Relaxed structures from a DFT study of a free-standing (0001) film of 6 cation layers cut from wurtzite (P63mc) AlN; 2×2 cell, with 2 × (F⁻ added on the positive face and H⁺ added on the negative face) per 33 Å² cell

They can include metastable forms, forms that only their symmetry keeps from distorting, and reference structures, such as a clean host or a free molecule. Many lattices were held, and may come from another functional. Learned potentials proposed many of the starting structures, and made any amorphous part.

A film (24 Al, 2 F, 2 H and 24 N atoms), relaxed in r2SCAN+rVV10:
52
Lattice="6.2034 0 0 3.1017 5.3723 0 0 0 29.5" pbc="T T F"
H 3.117 3.585 6.99
H 6.213 3.588 6.989
N 3.114 3.58 8.015
N 6.215 3.58 8.014
N 1.563 0.901 8.186
N 4.664 0.902 8.182
Al 3.114 1.745 8.524
Al 6.215 1.745 8.522
Al 4.665 4.523 8.541
Al 7.766 4.524 8.538
N 3.114 1.823 10.513
N 6.215 1.824 10.508
N 4.664 4.443 10.482
N 7.766 4.443 10.476
Al 1.561 0.901 10.872
Al 4.665 0.9 10.872
Al 3.112 3.579 11.015
Al 6.217 3.577 11.013
N 1.56 0.888 12.899
N 4.667 0.885 12.894
N 3.111 3.588 12.95
N 6.218 3.586 12.944
Al 3.116 1.776 13.353
Al 6.213 1.779 13.36
Al 4.667 4.486 13.396
Al 7.764 4.489 13.405
N 3.121 1.782 15.325
N 4.671 4.473 15.344
N 6.21 1.79 15.36
N 7.761 4.48 15.378
Al 1.571 0.893 15.795
Al 4.659 0.901 15.824
Al 3.122 3.571 15.792
Al 6.209 3.579 15.821
N 1.577 0.887 17.726
N 3.127 3.57 17.724
N 4.663 0.896 17.846
N 6.213 3.579 17.846
Al 6.257 1.765 18.222
Al 7.808 4.451 18.216
Al 3.08 1.808 18.272
Al 4.63 4.495 18.266
N 3.097 1.799 20.2
N 6.247 1.771 20.201
N 4.647 4.486 20.196
N 7.798 4.457 20.197
Al 4.661 0.895 20.333
Al 6.211 3.583 20.328
Al 1.584 0.881 20.859
Al 3.135 3.568 20.856
F 1.574 0.885 22.511
F 3.121 3.578 22.508
